Relaxed structures: MoS2 on BiOBr

In the stack, the two sheets are strained by up to about 3% to share a cell.

The stack (Bi20Br20Mo17O20S34), relaxed in r2SCAN+rVV10:
111
Lattice="8.5589 0 0 0.2943 17.5513 0 0 0 26.2084" pbc="T T F"
Br 4.279 0 6.985
Br 7.733 1.756 6.986
Br 2.627 3.511 6.986
Br 6.08 5.265 6.986
Br 0.973 7.02 6.986
Br 4.427 8.776 6.986
Br 7.88 10.531 6.986
Br 2.773 12.287 6.986
Br 6.227 14.04 6.986
Br 1.121 15.796 6.986
Bi 1.727 0.878 8.587
Bi 5.179 2.632 8.587
Bi 0.073 4.388 8.586
Bi 3.527 6.144 8.586
Bi 6.98 7.898 8.587
Bi 1.873 9.653 8.586
Bi 5.327 11.409 8.586
Bi 0.221 13.164 8.587
Bi 3.673 14.919 8.586
Bi 7.127 16.674 8.586
O 0 -0.001 9.85
O 6.007 0.878 9.847
O 0.902 2.633 9.849
O 6.907 3.511 9.85
O 4.353 4.389 9.849
O 7.805 6.144 9.849
O 2.7 7.898 9.848
O 6.153 9.653 9.848
O 1.048 11.407 9.849
O 7.053 12.285 9.85
O 4.499 13.163 9.848
O 1.947 14.042 9.849
O 7.951 14.919 9.848
O 2.848 16.674 9.847
O 3.452 1.756 9.85
O 1.801 5.265 9.851
O 5.254 7.02 9.851
O 0.147 8.777 9.851
O 3.598 10.532 9.851
O 5.402 15.796 9.85
Bi 7.73 1.755 11.111
Bi 2.626 3.512 11.11
Bi 6.079 5.266 11.112
Bi 0.973 7.02 11.115
Bi 4.426 8.776 11.113
Bi 7.88 10.53 11.111
Bi 2.776 12.285 11.11
Bi 6.229 14.043 11.112
Bi 1.121 15.797 11.113
Bi 4.572 17.549 11.112
Br 1.731 0.867 12.697
Br 5.193 2.633 12.696
Br 0.08 4.394 12.714
Br 3.524 6.143 12.718
Br 6.982 7.898 12.715
Br 1.874 9.652 12.717
Br 5.315 11.403 12.706
Br 8.769 13.168 12.693
Br 3.672 14.93 12.705
Br 7.126 16.67 12.712
S 7.03 0.522 16.102
S 1.508 1.555 16.115
S 4.543 2.579 16.118
S 7.58 3.607 16.106
S 2.067 4.643 16.099
S 5.11 5.675 16.1
S 8.147 6.705 16.1
S 2.619 7.744 16.099
S 5.655 8.775 16.098
S 8.694 9.807 16.097
S 3.18 10.843 16.1
S 6.221 11.875 16.111
S 0.702 12.898 16.118
S 3.734 13.926 16.112
S 6.77 14.962 16.099
S 1.25 16 16.093
S 4.287 17.035 16.095
Mo 1.417 6.364 17.65
Mo 4.453 7.397 17.648
Mo 7.49 8.428 17.646
Mo 1.97 9.462 17.648
Mo 3.082 15.655 17.647
Mo 6.12 16.688 17.646
Mo 0.303 0.17 17.651
Mo 3.34 1.201 17.658
Mo 6.378 2.234 17.66
Mo 0.857 3.27 17.656
Mo 3.897 4.301 17.654
Mo 6.937 5.331 17.652
Mo 5.01 10.494 17.652
Mo 8.049 11.524 17.658
Mo 2.529 12.556 17.662
Mo 5.566 13.591 17.658
Mo 8.603 14.623 17.651
S 7.03 0.513 19.202
S 1.506 1.547 19.205
S 4.544 2.58 19.207
S 7.585 3.613 19.205
S 2.066 4.646 19.202
S 5.105 5.679 19.2
S 8.143 6.711 19.198
S 2.622 7.742 19.198
S 5.659 8.772 19.198
S 8.698 9.803 19.199
S 3.178 10.835 19.203
S 6.217 11.87 19.205
S 0.695 12.903 19.207
S 3.733 13.938 19.206
S 6.772 14.972 19.201
S 1.251 16.001 19.196
S 4.288 17.029 19.199
